Relaxed surfaces of Sr3ZrTi2N6 (Pmmn)

Miller indices refer to the conventional cell with roughly a = 11.9 Å, b = 4.0 Å, c = 7.8 Å. A slab's termination, or an adsorbate's site, needn't be the most stable one. Unless it was free, the lattice is the bulk crystal's, which may come from another functional.

A (001) slab (12 N, 6 Sr, 4 Ti and 2 Zr atoms), relaxed in RPBE:
24
Lattice="3.9873 0 0 0 11.931 0 0 0 21.0131" pbc="T T F"
Sr 2.991 6.926 7.648
Sr 2.991 10.971 7.648
N 0.997 8.948 7.827
N 0.997 0.913 7.922
Sr 2.991 2.983 7.894
N 0.997 5.052 7.922
Ti 0.997 0.94 9.761
Ti 0.997 5.026 9.761
Zr 0.997 8.948 9.831
N 0.997 2.983 10.287
N 2.991 0.948 10.385
N 2.991 5.018 10.385
N 0.997 6.913 10.628
N 0.997 10.983 10.628
N 2.991 8.948 10.726
Zr 2.991 2.983 11.182
Ti 2.991 6.905 11.252
Ti 2.991 10.991 11.252
N 2.991 6.879 13.091
Sr 0.997 8.948 13.119
N 2.991 11.018 13.091
N 2.991 2.983 13.186
Sr 0.997 0.96 13.365
Sr 0.997 5.005 13.365

A (001) slab with C added as an adsorbate (1 C, 24 N, 12 Sr, 8 Ti and 4 Zr atoms), relaxed in RPBE with the first 24 atoms held:
49
Lattice="7.9747 0 0 0 11.931 0 0 0 21.0131" pbc="T T F"
Sr 2.991 6.926 6.398
Sr 6.978 6.926 6.398
Sr 2.991 10.971 6.398
Sr 6.978 10.971 6.398
Sr 2.991 2.983 6.644
Sr 6.978 2.983 6.644
N 0.997 8.948 6.577
N 4.984 8.948 6.577
N 0.997 0.913 6.672
N 4.984 0.913 6.672
N 0.997 5.052 6.672
N 4.984 5.052 6.672
Ti 0.997 0.94 8.511
Ti 4.984 0.94 8.511
Ti 0.997 5.026 8.511
Ti 4.984 5.026 8.511
Zr 0.997 8.948 8.581
Zr 4.984 8.948 8.581
N 0.997 2.983 9.037
N 4.984 2.983 9.037
N 2.991 0.948 9.135
N 6.978 0.948 9.135
N 2.991 5.018 9.135
N 6.978 5.018 9.135
N 0.961 6.89 9.308
N 1.01 10.981 9.304
N 5.01 6.896 9.352
N 2.98 8.93 9.362
N 4.999 10.984 9.386
N 7.001 8.897 9.526
Zr 6.949 3.043 9.932
Ti 6.977 6.838 9.933
Ti 3.022 10.979 9.946
Zr 2.983 2.975 9.963
Ti 2.976 6.919 9.959
Ti 7.03 10.989 10.006
N 6.959 6.271 11.838
N 2.765 6.973 11.776
N 2.851 10.958 11.784
N 7.262 11.076 11.821
N 6.838 3.843 11.942
Sr 1.167 9.083 11.878
N 2.735 2.953 11.965
Sr 1.241 0.817 12.222
Sr 1.318 5.036 12.323
C 6.407 5.085 12.259
Sr 5.054 11.279 12.77
Sr 4.854 7.133 12.909
Sr 4.704 3.335 13.336

A (001) slab with C added as an adsorbate (1 C, 24 N, 12 Sr, 8 Ti and 4 Zr atoms), relaxed in RPBE with the first 24 atoms held:
49
Lattice="7.9747 0 0 0 11.931 0 0 0 21.0131" pbc="T T F"
Sr 2.991 6.926 6.398
Sr 6.978 6.926 6.398
Sr 2.991 10.971 6.398
Sr 6.978 10.971 6.398
Sr 2.991 2.983 6.644
Sr 6.978 2.983 6.644
N 0.997 8.948 6.577
N 4.984 8.948 6.577
N 0.997 0.913 6.672
N 4.984 0.913 6.672
N 0.997 5.052 6.672
N 4.984 5.052 6.672
Ti 0.997 0.94 8.511
Ti 4.984 0.94 8.511
Ti 0.997 5.026 8.511
Ti 4.984 5.026 8.511
Zr 0.997 8.948 8.581
Zr 4.984 8.948 8.581
N 0.997 2.983 9.037
N 4.984 2.983 9.037
N 2.991 0.948 9.135
N 6.978 0.948 9.135
N 2.991 5.018 9.135
N 6.978 5.018 9.135
N 0.996 6.92 9.128
N 4.984 10.951 9.297
N 2.99 8.915 9.456
N 6.978 8.916 9.455
N 0.997 10.992 9.489
N 4.984 6.902 9.726
Zr 2.976 2.982 9.938
Zr 6.992 2.983 9.938
Ti 2.894 6.89 9.956
Ti 7.073 6.891 9.956
Ti 3.008 10.999 9.951
Ti 6.961 10.999 9.951
N 2.2 6.842 11.773
N 7.763 6.844 11.775
N 3.059 10.994 11.802
N 6.91 10.994 11.802
Sr 0.997 9.19 11.933
Sr 4.985 9.26 11.905
Sr 0.998 0.733 12.033
N 3.059 2.921 11.963
N 6.908 2.923 11.963
Sr 4.986 4.752 12.194
C 0.994 6.374 12.213
Sr 4.985 1.023 12.325
Sr 0.997 3.981 13.142

A (001) slab with C added as an adsorbate (1 C, 24 N, 12 Sr, 8 Ti and 4 Zr atoms, net moment 1.7 μB), relaxed in RPBE with the first 24 atoms held:
49
Lattice="7.9747 0 0 0 11.931 0 0 0 21.0131" pbc="T T F"
Sr 2.991 6.926 6.398
Sr 6.978 6.926 6.398
Sr 2.991 10.971 6.398
Sr 6.978 10.971 6.398
Sr 2.991 2.983 6.644
Sr 6.978 2.983 6.644
N 0.997 8.948 6.577
N 4.984 8.948 6.577
N 0.997 0.913 6.672
N 4.984 0.913 6.672
N 0.997 5.052 6.672
N 4.984 5.052 6.672
Ti 0.997 0.94 8.511
Ti 4.984 0.94 8.511
Ti 0.997 5.026 8.511
Ti 4.984 5.026 8.511
Zr 0.997 8.948 8.581
Zr 4.984 8.948 8.581
N 0.997 2.983 9.037
N 4.984 2.983 9.037
N 2.991 0.948 9.135
N 6.978 0.948 9.135
N 2.991 5.018 9.135
N 6.978 5.018 9.135
N 1.011 6.91 9.37
N 4.97 6.909 9.368
N 2.99 8.952 9.433
N 0.991 10.984 9.38
N 4.99 10.984 9.383
N 6.978 8.943 9.497
Zr 2.991 2.985 9.93
Zr 6.978 2.987 9.923
Ti 2.991 6.87 9.913
Ti 6.978 6.893 10.01
Ti 2.991 10.984 9.983
Ti 6.978 10.988 9.987
N 6.977 6.838 11.843
N 2.989 11.028 11.828
N 6.978 10.99 11.845
N 2.991 2.966 11.936
N 6.978 3.027 11.947
N 2.991 6.971 11.911
Sr 0.933 9.037 11.918
Sr 5.057 9.031 11.918
Sr 1.021 0.938 12.095
Sr 4.959 0.933 12.092
Sr 0.907 4.891 12.244
Sr 5.07 4.886 12.246
C 2.99 6.92 13.164
